Relaxed structures: amorphous Sn78Ge22 oxide

A learned potential made each cell by melting and quenching, and DFT then relaxed it at 0 K.

A cell of the glass, with its volume free (Ge7O66Sn26), relaxed in r2SCAN+rVV10:
99
Lattice="10.813 0 0 0 10.813 0 0 0 10.813" pbc="T T T"
O 10.33 1.375 0.101
O 3.999 3.223 0.177
O 7.024 7.835 0.158
O 2.482 0.871 0.369
O 7.267 2.474 0.466
O 5.121 0.554 0.558
Ge 1.826 6.584 0.644
O 0.366 5.656 0.798
O 5.531 5.244 0.857
O 7.508 10.777 1.144
O 0.656 10.187 1.304
Sn 9.497 10.455 1.292
O 2.378 8.118 1.519
O 1.395 3.353 1.643
Sn 1.061 1.398 1.749
O 9.441 3.725 1.744
Sn 4.009 4.174 1.985
O 5.098 7.655 1.978
O 2.762 5.732 2.081
O 9.085 8.69 2.106
Ge 0.146 4.54 2.225
Sn 7.087 8.159 2.221
Sn 6.025 0.76 2.389
O 5.394 2.718 2.395
O 10.031 1.05 2.705
Sn 3.409 7.451 3.085
O 2.136 0.735 3.257
O 6.253 9.716 3.291
O 0.132 6.004 3.351
O 7.973 6.83 3.402
O 4.997 5.051 3.612
O 7.355 1.707 3.656
O 3.081 3.363 3.72
Sn 9.843 7.873 3.863
O 0.903 8.491 3.903
Sn 9.24 2.386 4
O 10.786 3.64 4.027
O 4.724 0.862 4.12
Sn 6.138 3.306 4.184
O 7.936 4.179 4.191
Ge 3.095 1.681 4.327
O 3.691 8.943 4.424
O 2.72 6.507 4.694
O 8.837 9.328 4.78
Ge 7.794 5.764 5.1
Sn 3.703 4.774 5.247
Sn 5.328 9.965 5.222
Sn 0.361 5.384 5.292
O 9.381 6.505 5.401
O 6.26 6.573 5.381
Sn 1.992 8.563 5.588
O 9.385 1.315 5.676
O 5.026 3.337 5.768
O 2.544 1.916 5.937
Ge 8.575 10.576 5.944
O 6.862 0.09 6.031
O 1.908 4.428 6.138
O 1.1 10.194 6.219
O 0.698 7.192 6.37
O 7.606 4.851 6.702
O 5.52 8.54 6.704
O 4.007 10.501 6.681
O 10.249 4.472 6.85
O 4.207 5.899 6.885
Ge 5.812 6.798 7.126
Sn 2.224 0.547 7.319
O 2.677 8.354 7.631
O 9.075 9.96 7.598
Sn 0.931 3.678 7.949
O 0.603 1.657 7.983
O 7.428 7 7.974
Sn 8.848 5.306 8.177
Sn 0.895 7.56 8.341
Sn 4.464 9.321 8.334
O 1.54 5.642 8.541
O 2.762 3.256 8.622
Sn 3.486 5.131 8.648
O 9.732 7.136 8.766
O 5.057 7.376 8.793
Sn 10.133 0.376 8.911
O 5.407 4.904 8.863
O 3.461 0.38 8.969
O 0.991 10.029 9.017
O 8.484 1.557 9.138
Sn 8.087 8.518 9.082
O 6.471 9.868 9.051
O 5.483 2.03 9.313
O 10.279 4.002 9.309
O 7.912 4.572 9.833
Sn 6.861 0.739 10.088
O 9.209 9.781 10.176
Ge 3.939 1.54 10.302
Sn 6.058 3.82 10.322
O 1.162 7.833 10.29
O 3.926 8.972 10.321
O 3.281 6.136 10.44
Sn 9.141 3.092 10.663
Sn 5.073 7.12 10.793
Sn 2.064 9.63 10.793

A cell of the glass, with its volume free (Ge8O68Sn26), relaxed in r2SCAN+rVV10:
102
Lattice="10.8881 0 0 0 10.8881 0 0 0 10.8881" pbc="T T T"
O 5.446 0.576 0.075
Sn 4.581 8.13 0.122
Sn 3.432 0.314 0.168
O 7.584 2.037 0.163
O 6.924 6.113 0.18
O 9.024 4.113 0.338
O 9.097 7.439 0.645
O 5.606 3.819 0.704
Sn 10.191 5.659 0.767
Ge 2.455 6.133 0.93
O 9.521 10.841 0.884
Sn 9.342 2.179 1.212
O 0.481 3.778 1.326
O 3.656 9.538 1.33
O 4.198 6.569 1.384
O 2.673 1.69 1.524
Sn 10.037 9.002 1.458
Sn 6.131 2.005 1.591
O 0.927 6.327 1.867
O 5.926 8.412 1.872
Sn 7.491 7.071 2.048
O 2.859 4.746 2.199
Sn 4.862 4.899 2.385
O 0.797 9.315 2.445
O 7.834 2.793 2.548
O 9.051 5.784 2.492
O 5.15 0.641 2.652
O 8.606 8.644 2.808
O 10.296 1.913 2.989
O 5.004 3.054 3.033
O 6.687 5.37 3.025
Sn 4.751 9.599 3.067
Sn 1.192 4.297 3.194
Sn 3.493 1.808 3.548
O 2.981 10.702 3.699
O 8.156 0.177 3.824
Sn 8.389 4.357 3.76
O 3.133 8.225 3.821
Ge 1.753 9.459 3.849
O 1.954 2.837 4.19
O 10.432 4.655 4.179
Ge 9.283 1.399 4.334
O 4.484 5.772 4.294
O 6.784 7.557 4.255
Sn 7.845 9.243 4.571
O 1.602 6.13 4.836
O 5.805 9.902 4.765
Ge 3.215 6.794 4.924
O 8.483 2.825 5.073
O 4.311 1.8 5.346
O 9.313 7.663 5.341
O 0.852 9.462 5.318
O 8.327 5.263 5.644
Sn 6.237 6.223 5.606
Sn 10.532 6.004 5.716
O 10.106 0.766 5.75
O 5.951 4.393 6.25
Sn 5.178 0.359 6.252
O 4.262 7.343 6.269
O 8.319 9.638 6.504
O 3.267 10.266 6.476
O 7.026 1.426 6.677
O 0.26 4.494 6.764
Sn 1.25 10.734 6.821
Sn 7.59 3.577 7.002
O 7.139 7.236 7.142
Ge 8.908 8.011 7.113
O 1.373 1.775 7.169
Sn 8.759 0.605 7.314
O 10.619 7.268 7.361
O 5.62 9.624 7.52
Ge 0.271 3.065 7.692
Sn 3.697 8.72 7.745
O 9.323 2.613 7.793
O 3.846 4.184 8.035
O 2.46 6.752 8.108
O 10.476 10.68 8.095
O 4.755 1.067 8.166
O 1.718 9.183 8.15
Ge 4.549 2.721 8.73
O 7.813 5.084 8.698
O 6.283 3.101 8.845
O 8.773 8.116 8.874
Ge 3.434 5.587 8.997
O 8.027 0.127 9.101
O 1.089 3.608 9.116
Sn 0.832 7.629 9.133
Sn 7.14 7.006 9.223
O 4.847 6.745 9.261
Sn 6.126 10.543 9.291
O 4.031 9.632 9.622
O 0.198 6.003 9.97
Sn 10.632 0.025 10.053
O 3.588 2.327 10.145
O 1.687 0.599 10.163
O 6.384 8.678 10.15
Sn 7.222 4.076 10.385
O 10.52 1.969 10.513
O 2.813 4.906 10.532
O 0.149 9.015 10.517
O 2.516 7.535 10.674
Sn 1.635 2.742 10.79

A cell of the glass, with its volume free (Ge7O66Sn26), relaxed in r2SCAN+rVV10:
99
Lattice="10.9258 0 0 0 10.9258 0 0 0 10.9258" pbc="T T T"
O 0.382 9.719 0.142
O 3.719 1.892 0.282
Sn 1.346 8.031 0.264
Sn 1.551 4.926 0.612
O 3.05 9.039 0.762
Sn 2.955 0.097 0.853
O 2.59 6.6 1.097
O 6.17 3.161 1.16
Sn 4.47 7.257 1.189
O 8.826 2.306 1.319
Sn 10.841 2.457 1.343
Sn 4.2 3.573 1.253
O 7.804 8.285 1.496
O 10.714 4.668 1.594
O 7.939 4.987 1.583
Sn 9.417 6.341 1.738
O 1.301 0.799 1.78
O 4.929 5.385 1.928
O 0.105 7.604 1.908
O 2.242 3.681 2.099
O 7.132 0.085 2.173
O 4.275 0.236 2.355
O 5.201 8.614 2.393
Ge 6.79 9.323 2.484
Sn 6.519 4.373 2.865
Sn 8.575 1.098 3.041
O 4.506 2.964 3.222
O 10.462 1.969 3.261
O 9.98 10.314 3.25
O 9.145 6.914 3.625
Sn 0.83 0.392 3.742
O 7.342 2.702 3.729
Ge 4.202 1.222 3.764
O 1.466 9.18 3.841
Sn 10.455 8.361 3.949
O 2.494 1.607 4.14
O 2.984 5.589 4.064
Sn 2.449 3.687 4.164
O 7.161 9.263 4.212
O 6.143 5.151 4.604
O 4.76 7.549 4.755
O 3.997 10.201 4.886
O 9.027 4.281 4.951
Sn 2.914 8.555 5.112
O 8.554 1.198 5.185
O 0.791 3.759 5.158
O 5.202 1.351 5.25
Ge 6.243 8.298 5.321
Ge 8.054 2.929 5.384
Sn 4.372 5.622 5.476
O 0.239 6.968 5.537
O 0.64 0.537 5.676
O 9.718 9.246 5.716
O 3.731 3.665 5.846
Sn 10.531 5.088 5.911
O 7.391 7.195 6.068
O 2.984 6.959 6.431
Ge 4.907 10.819 6.386
Sn 9.847 0.323 6.537
O 1.673 9.134 6.631
O 7.017 3.418 6.724
O 5.773 9.298 6.696
Sn 5.109 2.806 7.016
Sn 8.689 8.355 7.178
O 5.172 5.254 7.297
O 3.519 0.257 7.387
O 9.75 2.188 7.353
O 8.998 5.519 7.399
O 6.007 0.919 7.457
Sn 1.255 7.298 7.45
O 8.305 10.335 7.552
O 0.569 5.383 7.771
Sn 7.03 5.542 7.762
O 1.758 2.603 8.327
O 10.299 7.788 8.271
Sn 2.068 10.243 8.275
O 0.034 10.637 8.329
O 7.52 7.468 8.566
O 4.519 2.689 8.846
Sn 7.065 0.195 9.043
Sn 10.806 2.601 8.955
O 1.982 8.351 9.122
Sn 9.922 5.93 9.193
O 7.642 1.935 9.584
Ge 2.963 2.536 9.637
O 7.076 4.833 9.58
O 9.658 4.017 9.847
O 2.39 0.481 9.854
O 6.045 9.771 10.005
Ge 10.236 10.48 9.99
O 8.611 9.889 10.072
O 0.693 6.277 10.298
O 10.331 1.256 10.401
O 3.23 4.288 10.499
Sn 7.281 8.18 10.452
O 5.621 7.104 10.591
O 1.044 3.076 10.739
O 8.986 6.856 10.716
Sn 7.747 3.461 10.828

A cell of the glass, with its volume free (Ge7O66Sn26), relaxed in r2SCAN+rVV10:
99
Lattice="10.6271 0 0 0 10.6271 0 0 0 10.6271" pbc="T T T"
Sn 2.46 3.043 0.116
Sn 5.375 7.466 0.093
Sn 0.842 10.396 0.056
Sn 1.386 7.056 0.232
Ge 5.154 0.131 0.354
O 9.294 1.844 0.41
O 3.935 4.337 0.413
O 5.235 1.942 0.625
O 6.688 4.099 0.662
Ge 9.015 8.205 0.68
O 2.435 1.089 0.812
O 3.354 7.329 0.91
O 5.562 9.175 0.938
O 0.073 8.161 1.642
O 1.466 5.722 1.718
O 5.631 6.312 1.731
O 1.278 3.107 1.85
O 8.229 7.102 1.925
O 0.352 0.135 1.97
O 9.28 4.322 2.037
O 7.385 1.778 2.06
O 8.329 9.562 2.069
Sn 7.451 5.226 2.224
O 4.891 0.329 2.345
Sn 9.095 0.816 2.369
Ge 0.353 4.59 2.536
Sn 5.493 2.253 2.737
Sn 1.849 1.374 2.791
Sn 3.82 6.927 2.788
O 3.521 2.71 3.203
Sn 7.256 8.332 3.395
O 5.072 8.384 3.378
O 10.387 2.029 3.521
O 6.444 3.932 3.502
Sn 0.156 7.913 3.629
O 10.317 5.994 3.765
O 2.255 7.771 3.849
O 2.844 0.004 3.905
Ge 4.787 10.177 3.994
O 1.302 4.21 4.136
O 4.169 5.45 4.06
O 7.139 6.371 4.051
O 8.596 0.643 4.534
O 5.408 1.326 4.562
O 8.965 8.404 4.563
O 0.545 9.681 4.599
O 6.567 9.77 4.631
Sn 3.146 3.863 4.846
Ge 9.55 2.121 5.12
Sn 5.97 5.221 5.163
O 9.701 3.88 5.451
Sn 2.307 9.216 5.47
Sn 0.442 5.432 5.602
O 4.286 9.558 5.627
Sn 6.781 0.759 5.902
O 4.946 3.664 5.875
Sn 9.639 9.777 5.947
O 0.533 7.415 5.975
O 10.597 1.069 6.121
O 7.931 2.438 6.171
O 2.731 2.481 6.256
O 2.359 5.213 6.279
O 5.107 6.579 6.463
O 7.239 5.205 6.832
O 2.864 8.176 7.109
O 2.398 10.565 7.136
O 8.18 10.581 7.14
O 5.293 0.926 7.29
Sn 8.744 3.968 7.31
O 10.008 5.547 7.363
Sn 1.388 1.604 7.501
Sn 4.408 2.722 7.611
Sn 3.291 6.337 7.708
O 10.485 9.329 7.694
O 10.529 2.985 7.849
Sn 6.562 6.967 7.797
O 8.403 7.808 7.771
Sn 4.201 9.669 7.828
O 6.159 9.01 7.866
Sn 10.477 7.371 8.099
O 4.179 4.671 8.421
O 2.85 2.325 8.851
O 1.604 6.437 8.88
O 4.438 7.557 8.95
Sn 7.898 9.594 8.9
O 5.954 3.04 8.994
O 8.531 3.388 9.249
O 0.479 1.143 9.313
O 6.296 5.925 9.572
O 4.062 10.493 9.63
Ge 10.195 2.739 9.674
Ge 5.332 4.436 9.932
O 6.875 0.404 9.98
O 1.701 8.844 10.002
O 10.02 7.057 10.131
O 0.758 3.913 10.16
O 7.476 8.12 10.247
O 9.489 9.704 10.299
Sn 7.298 2.289 10.595

A cell of the glass, with its volume free (Ge8O68Sn26), relaxed in r2SCAN+rVV10:
102
Lattice="10.8697 0 0 0 10.8697 0 0 0 10.8697" pbc="T T T"
Sn 8.77 1.55 0.112
O 0.471 10.235 0.155
O 1.712 1.697 0.528
Ge 5.232 1.861 0.677
Sn 2.505 10.376 0.675
O 5.822 6.946 0.824
O 3.863 8.822 0.993
O 3.586 5.533 1.205
O 7.923 8.383 1.154
Sn 5.858 9.076 1.199
O 0.543 6.489 1.309
Sn 9.866 9.181 1.354
O 8.999 0.157 1.582
O 9.556 2.771 1.6
Sn 10.437 4.651 1.588
O 5.794 0.223 1.712
Sn 2.451 7.221 1.718
O 6.483 4.368 1.969
O 1.465 8.94 2.041
O 4.31 2.467 2.089
Sn 2.327 2.151 2.387
O 1.349 4.032 2.517
Sn 5.127 5.641 2.542
O 2.767 0.191 2.591
O 9.137 5.326 2.881
O 7.421 2.007 2.95
O 0.48 1.073 3.12
O 4.099 7.346 3.136
O 6.332 9.175 3.2
Sn 9.376 1.319 3.278
O 10.193 9.257 3.317
Sn 7.774 4.02 3.475
Sn 6.419 0.409 3.604
O 1.875 6.401 3.801
Sn 1.203 10.169 3.784
O 6.511 6.268 3.88
Ge 2.152 4.624 4.034
O 4.022 4.714 4.066
O 2.407 2.782 4.291
Ge 6.411 7.909 4.398
O 8.247 10.789 4.378
O 9.331 2.941 4.454
O 2.676 9.343 4.845
O 5.126 0.74 4.985
Sn 3.241 7.395 5.048
O 6.789 3.689 5.184
Sn 9.308 9.143 5.28
O 10.723 10.627 5.412
O 10.667 7.755 5.461
O 5.09 8.41 5.486
O 7.646 8.103 5.603
O 1.385 4.529 5.657
O 2.139 0.839 5.904
Sn 5.081 4.341 5.908
Ge 1.882 2.61 6.02
O 9.456 5.146 5.973
Sn 3.802 10.729 6.08
O 4.437 6.193 6.224
Sn 9.191 3.288 6.487
Sn 0.211 6.146 6.474
O 0.211 2.328 6.614
O 3.506 3.16 6.577
O 2.083 7.087 6.71
Ge 10.354 0.574 6.988
O 8.788 1.383 6.972
O 6.737 5.781 7.09
Sn 5.776 7.504 7.334
O 9.225 9.701 7.301
O 3.682 9.253 7.406
O 6.136 9.547 7.626
O 5.721 3.461 7.709
O 4.386 0.948 7.864
O 0.529 0.078 8.294
O 8.482 3.784 8.333
Ge 6.971 4.554 8.343
O 0.207 5.534 8.336
Sn 2.553 7.936 8.501
Sn 3.909 2.876 8.607
O 0.573 8.257 8.591
O 1.957 2.472 8.725
O 3.507 4.87 8.693
Sn 7.786 9.534 8.709
O 4.556 7.393 8.973
O 7.567 7.577 8.969
Sn 4.604 10.273 9.084
Ge 10.771 9.711 9.399
O 2.747 9.677 9.646
O 10.18 2.086 9.735
O 9.059 10.516 9.837
O 6.467 5.263 9.891
Ge 0.917 2.659 10.093
Sn 0.244 6.385 10.082
Sn 4.395 5.636 10.212
O 6.224 9.739 10.173
O 2.269 6.93 10.279
O 4.633 3.243 10.449
O 9.98 8.158 10.478
O 4.135 0.65 10.686
O 6.861 1.893 10.7
O 0.729 4.288 10.771
O 9.283 5.556 10.849
Sn 7.696 6.722 10.814

A cell of the glass, with its volume free (Ge7O66Sn26), relaxed in r2SCAN+rVV10:
99
Lattice="10.7522 0 0 0 10.7522 0 0 0 10.7522" pbc="T T T"
O 3.669 4.177 0.087
O 8.704 4.512 0.157
O 2.291 10.702 0.174
O 0.866 4.469 0.317
Sn 3.315 8.976 0.421
Sn 6.085 0.616 0.705
O 7.719 1.908 0.712
O 1.201 8.093 0.876
O 3.986 7.085 0.987
O 5.773 4.654 1.119
O 9.184 9.88 1.053
O 9.48 7.185 1.179
O 10.258 2.467 1.263
Sn 7.488 3.734 1.6
Ge 10.525 8.919 1.618
O 2.673 2.239 1.877
Sn 9.213 0.912 2.04
Sn 4.171 3.651 1.991
Sn 1.008 3.609 2.14
O 7.114 0.015 2.34
O 4.64 0.348 2.314
O 0.541 10.504 2.304
O 3.036 9.17 2.392
Sn 2.442 0.383 2.62
O 5.813 2.826 2.808
O 2.648 4.681 2.807
O 7.637 5.336 2.838
O 5.932 8.357 2.754
Sn 9.344 6.402 3.043
O 8.442 2.713 3.141
Sn 4.111 7.519 3.066
O 10.541 4.847 3.281
Ge 5.779 10.054 3.347
O 10.088 8.352 3.356
O 0.694 2.338 3.646
O 4.851 5.668 3.724
O 9.207 0.419 3.953
O 2.605 7.068 4.231
Sn 6.956 2.348 4.395
Sn 6.606 5.805 4.621
Ge 9.664 9.646 4.589
O 2.652 0.408 4.656
O 4.734 9.208 4.651
O 6.175 0.527 4.771
O 8.405 6.71 4.793
Sn 2.91 5.212 4.905
O 3.341 3.26 5.105
Sn 10.727 3.405 5.102
O 6.604 4.006 5.544
O 8.108 9.355 5.461
O 0.348 9.826 5.507
Ge 3.663 10.099 5.68
O 1.006 5.058 5.751
O 8.068 1.917 6.031
O 9.318 4.278 6.183
O 6.236 6.869 6.252
Sn 2.663 1.949 6.438
O 0.746 2.241 6.492
Sn 7.132 0.192 6.591
O 3.822 5.637 6.607
O 2.845 8.848 6.601
O 4.176 0.643 6.743
Sn 7.909 7.751 6.734
O 9.897 7.578 6.757
Sn 7.707 3.605 7.35
Sn 10.477 5.693 7.307
Sn 0.785 9.141 7.253
O 6.239 9.39 7.447
O 1.358 7.149 7.636
O 8.85 10.62 7.632
Sn 3.466 7.184 7.684
O 6.29 2.081 7.802
O 1.642 0.218 7.881
O 3.459 2.938 8.205
O 8.335 5.384 8.154
O 0.41 4.158 8.474
O 5.111 7.215 8.838
O 8.121 7.997 8.785
O 8.719 2.479 8.852
Ge 5.101 2.768 8.94
O 5.802 4.385 9.033
Ge 8.712 0.655 9.153
O 0.325 9.246 9.22
O 2.748 5.941 9.344
O 2.853 8.476 9.313
O 10.324 6.384 9.367
Sn 6.377 8.728 9.406
Sn 2.203 3.986 9.496
Ge 1.177 0.364 9.587
O 1.331 2.192 9.841
Sn 1.177 7.381 9.759
O 7.277 10.644 9.865
O 10.185 0.784 10.055
Sn 10.203 3.187 10.109
Sn 8.505 6.394 10.119
O 4.961 1.88 10.444
Sn 4.982 5.806 10.383
O 6.709 7.001 10.736
O 5.16 9.656 10.707
